Relaxed structures from a DFT study of the fcc Cu(111) / AlAu2-terminated P21/m AuAl(101) junction

They can include metastable forms and reference structures, such as a clean host or a free molecule. Learned potentials proposed many of the starting structures, and made any amorphous part.

The stack (24 Al, 24 Au and 55 Cu atoms), relaxed in r2SCAN under constraints:
103
Lattice="6.7709 0 0 0.2389 9.1174 0 0 0 36" pbc="T T F"
Cu 2.911 0.377 6.5
Cu 0.471 1.206 6.5
Cu 4.801 2.035 6.5
Cu 2.361 2.864 6.5
Cu 6.691 3.693 6.5
Cu 4.251 4.522 6.5
Cu 1.811 5.35 6.5
Cu 6.141 6.179 6.5
Cu 3.701 7.008 6.5
Cu 1.26 7.837 6.5
Cu 5.591 8.666 6.5
Cu 1.463 0.136 8.554
Cu 5.793 0.965 8.554
Cu 3.353 1.794 8.554
Cu 0.913 2.623 8.554
Cu 5.243 3.452 8.554
Cu 2.803 4.28 8.554
Cu 0.362 5.109 8.554
Cu 4.693 5.938 8.554
Cu 2.252 6.767 8.554
Cu 6.583 7.596 8.554
Cu 4.142 8.425 8.554
Cu 4.338 0.724 10.611
Cu 1.887 1.548 10.596
Cu 6.218 2.385 10.615
Cu 3.793 3.204 10.607
Cu 1.339 4.027 10.601
Cu 5.68 4.862 10.606
Cu 3.238 5.683 10.593
Cu 0.798 6.522 10.591
Cu 5.133 7.355 10.6
Cu 2.688 8.186 10.584
Cu 0.239 9.015 10.596
Cu 2.881 0.499 12.643
Cu 2.349 2.953 12.639
Cu 1.767 5.437 12.629
Cu 3.672 7.111 12.609
Cu 1.239 7.949 12.619
Cu 0.419 1.307 12.655
Cu 4.775 2.135 12.708
Cu 6.659 3.799 12.699
Cu 4.242 4.628 12.67
Cu 6.13 6.277 12.652
Cu 5.564 8.775 12.68
Cu 2.746 4.402 14.639
Cu 2.216 6.809 14.621
Cu 1.42 0.264 14.663
Cu 0.929 2.664 14.662
Cu 4.655 6.106 14.687
Cu 6.628 7.678 14.676
Cu 4.04 8.537 14.655
Cu 5.75 1.033 14.84
Cu 3.33 1.872 14.788
Cu 5.206 3.545 14.788
Cu 0.292 5.204 14.803
Au 1.952 8.072 16.826
Au 5.298 8.068 16.819
Au 0.126 3.5 16.94
Au 3.51 3.499 16.92
Al 1.862 5.49 16.861
Al 5.268 5.457 16.95
Al 1.781 1.499 17.06
Al 5.141 1.508 17.307
Al 0.249 8.589 18.63
Al 3.606 8.592 18.66
Al 3.55 4.596 19.233
Al 0.167 4.586 19.256
Au 0.12 1.911 19.367
Au 3.425 1.918 19.371
Au 1.877 6.542 19.354
Au 5.277 6.555 19.363
Au 1.811 3.601 21.119
Au 5.19 3.596 21.117
Au 0.22 8.112 21.212
Au 3.626 8.101 21.222
Al 1.719 0.96 21.312
Al 5.101 0.981 21.286
Al 1.87 6.098 21.925
Al 5.26 6.088 21.931
Al 0.113 3.974 23.042
Al 3.498 3.974 23.042
Al 0.266 9.114 23.617
Al 3.651 9.114 23.617
Au 1.749 1.965 23.778
Au 5.135 1.965 23.778
Au 0.181 6.462 23.86
Au 3.566 6.462 23.86
Au 1.898 8.151 25.546
Au 5.283 8.151 25.546
Au 3.476 3.531 25.628
Au 6.862 3.531 25.628
Al 1.813 5.499 25.789
Al 5.199 5.499 25.789
Al 1.727 1.522 26.364
Al 5.112 1.522 26.364
Al 3.591 8.526 27.47
Al 6.976 8.526 27.47
Al 0.119 4.549 28.045
Al 3.505 4.549 28.045
Au 1.842 6.517 28.206
Au 5.227 6.517 28.206
Au 3.42 1.897 28.288
Au 6.805 1.897 28.288

The stack (24 Al, 24 Au and 55 Cu atoms), relaxed in r2SCAN under constraints:
103
Lattice="6.7709 0 0 0.2389 9.1174 0 0 0 36" pbc="T T F"
Cu 2.911 0.377 6.5
Cu 0.471 1.206 6.5
Cu 4.801 2.035 6.5
Cu 2.361 2.864 6.5
Cu 6.691 3.693 6.5
Cu 4.251 4.522 6.5
Cu 1.811 5.35 6.5
Cu 6.141 6.179 6.5
Cu 3.701 7.008 6.5
Cu 1.26 7.837 6.5
Cu 5.591 8.666 6.5
Cu 1.463 0.136 8.554
Cu 5.793 0.965 8.554
Cu 3.353 1.794 8.554
Cu 0.913 2.623 8.554
Cu 5.243 3.452 8.554
Cu 2.803 4.28 8.554
Cu 0.362 5.109 8.554
Cu 4.693 5.938 8.554
Cu 2.252 6.767 8.554
Cu 6.583 7.596 8.554
Cu 4.142 8.425 8.554
Cu 4.332 0.724 10.622
Cu 1.899 1.552 10.614
Cu 6.223 2.383 10.592
Cu 3.787 3.208 10.595
Cu 1.362 4.038 10.601
Cu 5.683 4.87 10.589
Cu 3.245 5.711 10.594
Cu 0.802 6.532 10.588
Cu 5.128 7.369 10.591
Cu 2.691 8.193 10.608
Cu 0.249 9.014 10.608
Cu 6.688 3.813 12.624
Cu 4.223 4.631 12.62
Cu 1.815 5.486 12.639
Cu 6.118 6.3 12.61
Cu 2.884 0.498 12.717
Cu 0.43 1.336 12.652
Cu 4.766 2.14 12.662
Cu 2.351 2.967 12.679
Cu 3.693 7.14 12.666
Cu 1.254 7.947 12.657
Cu 5.577 8.789 12.672
Cu 5.266 3.55 14.615
Cu 0.35 5.283 14.632
Cu 1.348 0.302 14.7
Cu 0.886 2.733 14.696
Cu 2.754 4.405 14.697
Cu 4.68 5.987 14.663
Cu 6.572 7.664 14.663
Cu 4.186 8.528 14.749
Cu 5.735 1.133 14.756
Cu 2.288 6.905 14.778
Cu 3.316 1.901 14.855
Au 0.962 4.176 16.834
Au 4.275 4.242 16.823
Al 0.94 6.772 16.889
Al 4.372 6.829 16.926
Au 2.707 8.762 16.912
Au 6.095 8.782 16.928
Al 0.824 1.641 17.1
Al 4.23 1.666 17.269
Al 6.006 3.698 18.619
Al 2.628 3.668 18.676
Al 2.682 7.679 19.235
Al 6.093 7.691 19.243
Au 2.51 1.223 19.357
Au 5.96 1.254 19.363
Au 0.975 5.718 19.352
Au 4.366 5.739 19.366
Au 1.063 8.686 21.116
Au 4.448 8.679 21.106
Au 2.652 4.19 21.226
Au 6.007 4.159 21.199
Al 0.923 2.205 21.301
Al 4.285 2.178 21.281
Al 0.996 6.186 21.917
Al 4.393 6.193 21.932
Al 2.764 8.306 23.036
Al 6.149 8.306 23.036
Al 2.611 3.166 23.611
Al 5.997 3.166 23.611
Au 0.889 1.198 23.772
Au 4.274 1.198 23.772
Au 2.696 5.818 23.854
Au 6.081 5.818 23.854
Au 0.979 4.129 25.54
Au 4.364 4.129 25.54
Au 2.786 8.749 25.622
Au 6.172 8.749 25.622
Al 1.064 6.781 25.783
Al 4.449 6.781 25.783
Al 0.911 1.641 26.358
Al 4.296 1.641 26.358
Al 2.672 3.754 27.464
Al 6.057 3.754 27.464
Al 2.758 7.731 28.039
Al 6.143 7.731 28.039
Au 1.035 5.763 28.2
Au 4.421 5.763 28.2
Au 2.603 1.266 28.282
Au 5.989 1.266 28.282

The stack (24 Al, 24 Au and 55 Cu atoms), relaxed in r2SCAN under constraints:
103
Lattice="6.7709 0 0 0.2389 9.1174 0 0 0 36" pbc="T T F"
Cu 2.911 0.377 6.5
Cu 0.471 1.206 6.5
Cu 4.801 2.035 6.5
Cu 2.361 2.864 6.5
Cu 6.691 3.693 6.5
Cu 4.251 4.522 6.5
Cu 1.811 5.35 6.5
Cu 6.141 6.179 6.5
Cu 3.701 7.008 6.5
Cu 1.26 7.837 6.5
Cu 5.591 8.666 6.5
Cu 1.463 0.136 8.554
Cu 5.793 0.965 8.554
Cu 3.353 1.794 8.554
Cu 0.913 2.623 8.554
Cu 5.243 3.452 8.554
Cu 2.803 4.28 8.554
Cu 0.362 5.109 8.554
Cu 4.693 5.938 8.554
Cu 2.252 6.767 8.554
Cu 6.583 7.596 8.554
Cu 4.142 8.425 8.554
Cu 4.339 0.724 10.595
Cu 1.894 1.552 10.581
Cu 6.218 2.386 10.601
Cu 3.788 3.207 10.609
Cu 1.333 4.026 10.614
Cu 5.668 4.864 10.622
Cu 3.227 5.686 10.6
Cu 0.783 6.516 10.592
Cu 5.128 7.343 10.604
Cu 2.69 8.173 10.595
Cu 0.244 9.01 10.588
Cu 2.885 0.491 12.619
Cu 0.439 1.31 12.618
Cu 1.747 5.438 12.64
Cu 3.675 7.095 12.649
Cu 1.226 7.929 12.616
Cu 5.57 8.763 12.638
Cu 4.769 2.14 12.682
Cu 2.345 2.954 12.651
Cu 6.635 3.798 12.704
Cu 4.209 4.635 12.689
Cu 6.108 6.267 12.695
Cu 1.427 0.219 14.628
Cu 0.912 2.677 14.649
Cu 2.213 6.811 14.632
Cu 4.069 8.549 14.643
Cu 5.786 1.027 14.705
Cu 2.703 4.421 14.681
Cu 6.591 7.683 14.694
Cu 3.32 1.845 14.76
Cu 5.131 3.57 14.782
Cu 0.29 5.178 14.841
Cu 4.65 6.053 14.791
Au 5.112 7.817 16.832
Au 1.656 7.905 16.828
Al 4.875 1.326 16.947
Al 1.568 1.354 16.857
Au 3.28 3.327 16.938
Au 6.665 3.311 16.915
Al 1.628 5.334 17.127
Al 5.025 5.284 17.249
Al 3.372 7.339 18.616
Al 6.799 7.317 18.675
Al 6.603 2.202 19.219
Al 3.233 2.219 19.251
Au 4.885 0.234 19.36
Au 1.515 0.271 19.363
Au 3.287 4.896 19.371
Au 6.708 4.872 19.376
Au 1.571 3.179 21.11
Au 4.965 3.191 21.114
Au 3.393 7.782 21.199
Au 6.782 7.81 21.226
Al 1.659 5.812 21.308
Al 5.061 5.813 21.296
Al 1.518 0.686 21.931
Al 4.893 0.691 21.925
Al 3.271 2.799 23.039
Al 6.657 2.799 23.039
Al 3.357 6.775 23.614
Al 6.743 6.775 23.614
Au 1.635 4.807 23.775
Au 5.02 4.807 23.775
Au 3.203 0.31 23.857
Au 6.589 0.31 23.857
Au 1.725 7.739 25.543
Au 5.111 7.739 25.543
Au 3.293 3.241 25.625
Au 6.679 3.241 25.625
Al 1.571 1.273 25.786
Al 4.956 1.273 25.786
Al 1.657 5.25 26.361
Al 5.042 5.25 26.361
Al 3.418 7.364 27.466
Al 6.803 7.364 27.466
Al 3.265 2.223 28.041
Al 6.65 2.223 28.041
Au 1.543 0.255 28.203
Au 4.928 0.255 28.203
Au 3.35 4.875 28.284
Au 6.735 4.875 28.284

The stack (24 Al, 24 Au and 54 Cu atoms), relaxed in r2SCAN under constraints:
102
Lattice="6.7709 0 0 0.2389 9.1174 0 0 0 36" pbc="T T F"
Cu 2.911 0.377 6.5
Cu 0.471 1.206 6.5
Cu 4.801 2.035 6.5
Cu 2.361 2.864 6.5
Cu 6.691 3.693 6.5
Cu 4.251 4.522 6.5
Cu 1.811 5.35 6.5
Cu 6.141 6.179 6.5
Cu 3.701 7.008 6.5
Cu 1.26 7.837 6.5
Cu 5.591 8.666 6.5
Cu 1.463 0.136 8.554
Cu 5.793 0.965 8.554
Cu 3.353 1.794 8.554
Cu 0.913 2.623 8.554
Cu 5.243 3.452 8.554
Cu 2.803 4.28 8.554
Cu 0.362 5.109 8.554
Cu 4.693 5.938 8.554
Cu 2.252 6.767 8.554
Cu 6.583 7.596 8.554
Cu 4.142 8.425 8.554
Cu 4.326 0.735 10.615
Cu 1.884 1.554 10.596
Cu 6.207 2.38 10.606
Cu 3.775 3.214 10.614
Cu 1.335 4.036 10.599
Cu 5.666 4.862 10.605
Cu 3.235 5.696 10.608
Cu 0.795 6.524 10.578
Cu 5.118 7.365 10.584
Cu 2.687 8.188 10.59
Cu 0.247 9.008 10.597
Cu 0.41 1.315 12.646
Cu 1.771 5.46 12.639
Cu 6.1 6.293 12.596
Cu 3.671 7.128 12.644
Cu 1.252 7.934 12.629
Cu 5.558 8.794 12.64
Cu 2.86 0.498 12.661
Cu 4.744 2.169 12.702
Cu 2.31 2.972 12.66
Cu 6.63 3.79 12.662
Cu 4.221 4.618 12.693
Cu 0.26 5.232 14.639
Cu 6.57 7.665 14.601
Cu 1.359 0.253 14.707
Cu 5.709 1.133 14.739
Cu 0.845 2.683 14.679
Cu 2.725 4.386 14.696
Cu 4.668 6.08 14.676
Cu 2.248 6.845 14.729
Cu 4.153 8.559 14.679
Cu 3.246 1.885 14.753
Au 5.082 3.62 15.614
Au 1.103 4.078 16.816
Al 3.466 5.649 16.797
Al 0.728 6.652 16.809
Au 5.983 8.68 16.845
Au 2.78 8.361 16.859
Al 0.898 1.441 17.013
Al 4.129 1.505 17.09
Al 5.741 3.56 18.187
Al 2.688 3.447 18.627
Al 5.912 7.542 19.084
Au 2.449 0.948 19.178
Au 5.915 1.165 19.229
Au 4.298 5.456 19.225
Al 2.567 7.362 19.18
Au 0.704 5.519 19.275
Au 5.872 3.826 21.015
Au 0.922 8.466 20.985
Au 4.331 8.451 20.975
Au 2.5 4.008 21.135
Al 4.115 1.943 21.17
Al 0.857 1.972 21.164
Al 4.287 5.943 21.804
Al 0.831 5.956 21.805
Al 2.623 8.086 22.915
Al 6.008 8.086 22.915
Al 2.47 2.945 23.49
Al 5.856 2.945 23.49
Au 0.748 0.977 23.651
Au 4.133 0.977 23.651
Au 2.555 5.597 23.733
Au 5.94 5.597 23.733
Au 0.838 3.909 25.419
Au 4.223 3.909 25.419
Au 2.645 8.529 25.501
Au 6.03 8.529 25.501
Al 0.923 6.56 25.662
Al 4.308 6.56 25.662
Al 0.77 1.42 26.237
Al 4.155 1.42 26.237
Al 2.531 3.534 27.342
Al 5.916 3.534 27.342
Al 2.617 7.511 27.917
Al 6.002 7.511 27.917
Au 0.894 5.542 28.078
Au 4.28 5.542 28.078
Au 2.462 1.045 28.16
Au 5.848 1.045 28.16

The stack (24 Al, 24 Au and 54 Cu atoms), relaxed in r2SCAN under constraints:
102
Lattice="6.7709 0 0 0.2389 9.1174 0 0 0 36" pbc="T T F"
Cu 2.911 0.377 6.5
Cu 0.471 1.206 6.5
Cu 4.801 2.035 6.5
Cu 2.361 2.864 6.5
Cu 6.691 3.693 6.5
Cu 4.251 4.522 6.5
Cu 1.811 5.35 6.5
Cu 6.141 6.179 6.5
Cu 3.701 7.008 6.5
Cu 1.26 7.837 6.5
Cu 5.591 8.666 6.5
Cu 1.463 0.136 8.554
Cu 5.793 0.965 8.554
Cu 3.353 1.794 8.554
Cu 0.913 2.623 8.554
Cu 5.243 3.452 8.554
Cu 2.803 4.28 8.554
Cu 0.362 5.109 8.554
Cu 4.693 5.938 8.554
Cu 2.252 6.767 8.554
Cu 6.583 7.596 8.554
Cu 4.142 8.425 8.554
Cu 4.353 0.732 10.589
Cu 1.898 1.562 10.57
Cu 6.221 2.402 10.579
Cu 3.791 3.22 10.604
Cu 1.347 4.043 10.616
Cu 5.662 4.881 10.61
Cu 3.228 5.697 10.611
Cu 0.794 6.524 10.61
Cu 5.129 7.356 10.602
Cu 2.695 8.184 10.594
Cu 0.257 9.01 10.603
Cu 2.904 0.52 12.591
Cu 0.432 1.362 12.595
Cu 2.363 2.976 12.645
Cu 6.656 3.837 12.648
Cu 5.58 8.774 12.641
Cu 4.782 2.167 12.658
Cu 4.197 4.639 12.703
Cu 1.789 5.44 12.693
Cu 6.108 6.298 12.681
Cu 3.674 7.096 12.659
Cu 1.263 7.936 12.66
Cu 1.433 0.391 14.563
Cu 0.941 2.826 14.621
Cu 4.021 8.542 14.611
Cu 5.772 1.048 14.694
Cu 5.255 3.575 14.706
Cu 0.32 5.294 14.732
Cu 2.243 6.794 14.737
Cu 6.621 7.726 14.704
Cu 3.364 1.927 14.757
Cu 4.633 6.033 14.788
Au 3.332 4 16.51
Al 1.729 1.837 16.778
Al 5.004 1.983 16.845
Au 1.8 8.355 16.776
Au 5.293 8.461 16.786
Au 6.842 3.84 16.868
Al 1.715 5.864 17.205
Al 5.128 5.862 17.236
Al 3.547 7.93 18.549
Al 6.919 7.945 18.646
Al 3.316 2.915 19.022
Al 6.741 2.777 19.176
Au 1.697 0.885 19.263
Au 4.943 0.914 19.279
Au 3.437 5.489 19.291
Au 6.808 5.465 19.298
Au 1.723 3.824 21.03
Au 5.1 3.82 21.034
Au 3.529 8.409 21.125
Al 1.775 6.46 21.229
Al 5.222 6.463 21.235
Au 6.923 8.494 21.155
Al 1.672 1.346 21.846
Al 5.018 1.347 21.852
Al 3.413 3.467 22.963
Al 6.799 3.467 22.963
Al 3.499 7.443 23.538
Al 6.885 7.443 23.538
Au 1.777 5.475 23.7
Au 5.162 5.475 23.7
Au 3.345 0.978 23.781
Au 6.731 0.978 23.781
Au 3.435 3.91 25.549
Au 6.821 3.91 25.549
Au 1.867 8.407 25.468
Au 5.253 8.407 25.468
Al 1.713 1.941 25.711
Al 5.098 1.941 25.711
Al 1.799 5.918 26.286
Al 5.184 5.918 26.286
Al 3.56 8.032 27.391
Al 6.945 8.032 27.391
Al 3.407 2.891 27.966
Al 6.792 2.891 27.966
Au 1.685 0.923 28.127
Au 5.07 0.923 28.127
Au 3.492 5.543 28.209
Au 6.877 5.543 28.209

The stack (25 Al, 25 Au and 55 Cu atoms), relaxed in r2SCAN under constraints:
105
Lattice="6.7709 0 0 0.2389 9.1174 0 0 0 36" pbc="T T F"
Cu 2.911 0.377 6.5
Cu 0.471 1.206 6.5
Cu 4.801 2.035 6.5
Cu 2.361 2.864 6.5
Cu 6.691 3.693 6.5
Cu 4.251 4.522 6.5
Cu 1.811 5.35 6.5
Cu 6.141 6.179 6.5
Cu 3.701 7.008 6.5
Cu 1.26 7.837 6.5
Cu 5.591 8.666 6.5
Cu 1.463 0.136 8.554
Cu 5.793 0.965 8.554
Cu 3.353 1.794 8.554
Cu 0.913 2.623 8.554
Cu 5.243 3.452 8.554
Cu 2.803 4.28 8.554
Cu 0.362 5.109 8.554
Cu 4.693 5.938 8.554
Cu 2.252 6.767 8.554
Cu 6.583 7.596 8.554
Cu 4.142 8.425 8.554
Cu 4.355 0.734 10.567
Cu 1.904 1.565 10.587
Cu 6.221 2.4 10.59
Cu 3.771 3.229 10.607
Cu 1.332 4.049 10.621
Cu 5.655 4.869 10.626
Cu 3.224 5.693 10.624
Cu 0.786 6.506 10.612
Cu 5.126 7.343 10.607
Cu 2.704 8.179 10.584
Cu 0.256 9.007 10.575
Cu 2.94 0.501 12.582
Cu 0.438 1.34 12.587
Cu 4.764 2.189 12.619
Cu 1.263 7.915 12.593
Cu 5.583 8.773 12.598
Cu 2.316 2.997 12.675
Cu 6.648 3.819 12.695
Cu 4.197 4.636 12.731
Cu 1.777 5.45 12.734
Cu 6.11 6.277 12.702
Cu 3.679 7.094 12.672
Cu 1.506 0.24 14.478
Cu 5.71 1.122 14.582
Cu 6.598 7.777 14.631
Cu 4.15 8.497 14.637
Cu 3.324 1.944 14.679
Cu 0.85 2.717 14.716
Cu 5.207 3.58 14.771
Cu 0.339 5.204 14.829
Cu 4.703 6.054 14.795
Cu 2.229 6.87 14.785
Cu 2.764 4.378 14.893
Al 2.867 0.419 16.567
Au 0.29 0.545 16.682
Au 4.807 2.168 17.041
Al 4.83 4.698 17.046
Au 6.446 6.692 16.995
Au 1.928 2.828 17.123
Al 1.749 5.3 17.079
Au 3.654 7.036 17.138
Al 5.304 8.839 18.124
Al 1.55 7.954 18.226
Al 6.807 2.03 18.846
Al 3.298 1.945 19.158
Al 3.43 5.891 19.56
Al 6.692 6.013 19.553
Au 5.111 3.931 19.653
Au 1.596 4.042 19.763
Au 3.441 8.592 19.953
Au 6.905 8.788 20.164
Au 6.662 2.35 21.577
Au 1.777 6.854 21.561
Au 5.134 6.869 21.554
Au 3.38 2.539 21.686
Al 4.869 0.441 21.87
Al 1.704 0.515 21.883
Al 1.641 4.394 22.365
Al 5.126 4.423 22.353
Al 3.454 6.587 23.513
Al 6.839 6.587 23.513
Al 3.301 1.447 24.088
Al 6.686 1.447 24.088
Au 1.817 8.596 24.249
Au 5.203 8.596 24.249
Au 3.385 4.099 24.331
Au 6.771 4.099 24.331
Au 1.669 2.41 26.017
Au 5.054 2.41 26.017
Au 3.476 7.03 26.099
Au 6.861 7.03 26.099
Al 1.753 5.062 26.26
Al 5.139 5.062 26.26
Al 1.839 9.039 26.835
Al 5.225 9.039 26.835
Al 3.361 2.035 27.941
Al 6.747 2.035 27.941
Al 3.447 6.012 28.516
Al 6.833 6.012 28.516
Au 1.725 4.044 28.677
Au 5.11 4.044 28.677
Au 3.532 8.664 28.759
Au 6.917 8.664 28.759

One of the parted halves (55 Cu atoms), relaxed in r2SCAN with the first 22 atoms held:
55
Lattice="6.7709 0 0 0.2389 9.1174 0 0 0 36" pbc="T T F"
Cu 2.911 0.377 6.5
Cu 0.471 1.206 6.5
Cu 4.801 2.035 6.5
Cu 2.361 2.864 6.5
Cu 6.691 3.693 6.5
Cu 4.251 4.522 6.5
Cu 1.811 5.35 6.5
Cu 6.141 6.179 6.5
Cu 3.701 7.008 6.5
Cu 1.26 7.837 6.5
Cu 5.591 8.666 6.5
Cu 1.463 0.136 8.554
Cu 5.793 0.965 8.554
Cu 3.353 1.794 8.554
Cu 0.913 2.623 8.554
Cu 5.243 3.452 8.554
Cu 2.803 4.28 8.554
Cu 0.362 5.109 8.554
Cu 4.693 5.938 8.554
Cu 2.252 6.767 8.554
Cu 6.583 7.596 8.554
Cu 4.142 8.425 8.554
Cu 4.34 0.727 10.599
Cu 1.901 1.556 10.598
Cu 6.23 2.385 10.598
Cu 3.79 3.213 10.598
Cu 1.35 4.041 10.599
Cu 5.68 4.871 10.599
Cu 3.24 5.7 10.598
Cu 0.799 6.529 10.599
Cu 5.13 7.358 10.599
Cu 2.689 8.187 10.598
Cu 0.249 9.015 10.598
Cu 2.887 0.489 12.644
Cu 0.447 1.317 12.644
Cu 4.777 2.147 12.645
Cu 2.337 2.975 12.644
Cu 6.667 3.805 12.645
Cu 4.227 4.632 12.645
Cu 1.786 5.462 12.645
Cu 6.118 6.291 12.645
Cu 3.676 7.12 12.644
Cu 1.236 7.948 12.645
Cu 5.567 8.777 12.645
Cu 1.436 0.248 14.672
Cu 5.767 1.076 14.673
Cu 3.327 1.905 14.673
Cu 0.885 2.734 14.672
Cu 5.216 3.563 14.674
Cu 2.776 4.392 14.673
Cu 0.335 5.221 14.674
Cu 4.665 6.049 14.672
Cu 2.226 6.878 14.673
Cu 6.557 7.707 14.673
Cu 4.116 8.536 14.672

One of the parted halves (24 Al and 24 Au atoms), relaxed in r2SCAN with the first 24 atoms held:
48
Lattice="6.7709 0 0 0.2389 9.1174 0 0 0 36" pbc="T T F"
Al 0.113 3.974 23.042
Al 3.498 3.974 23.042
Al 0.266 9.114 23.617
Al 3.651 9.114 23.617
Au 1.749 1.965 23.778
Au 5.135 1.965 23.778
Au 0.181 6.462 23.86
Au 3.566 6.462 23.86
Au 1.898 8.151 25.546
Au 5.283 8.151 25.546
Au 3.476 3.531 25.628
Au 6.862 3.531 25.628
Al 1.813 5.499 25.789
Al 5.199 5.499 25.789
Al 1.727 1.522 26.364
Al 5.112 1.522 26.364
Al 3.591 8.526 27.47
Al 6.976 8.526 27.47
Al 0.119 4.549 28.045
Al 3.505 4.549 28.045
Au 1.842 6.517 28.206
Au 5.227 6.517 28.206
Au 3.42 1.897 28.288
Au 6.805 1.897 28.288
Au 1.958 8.112 16.714
Au 5.357 8.112 16.711
Au 0.13 3.578 16.802
Au 3.518 3.581 16.799
Al 1.824 5.54 16.817
Al 5.214 5.541 16.817
Al 1.797 1.561 17.247
Al 5.185 1.559 17.245
Al 0.266 8.53 18.519
Al 3.655 8.528 18.508
Al 0.153 4.545 19.155
Al 3.538 4.544 19.153
Au 0.086 1.867 19.386
Au 3.472 1.865 19.384
Au 1.866 6.483 19.38
Au 5.251 6.483 19.38
Au 1.809 3.634 21.081
Au 5.193 3.635 21.081
Au 3.625 8.151 21.15
Au 0.239 8.148 21.154
Al 1.726 0.994 21.331
Al 5.112 0.995 21.33
Al 1.872 6.131 21.942
Al 5.256 6.131 21.942
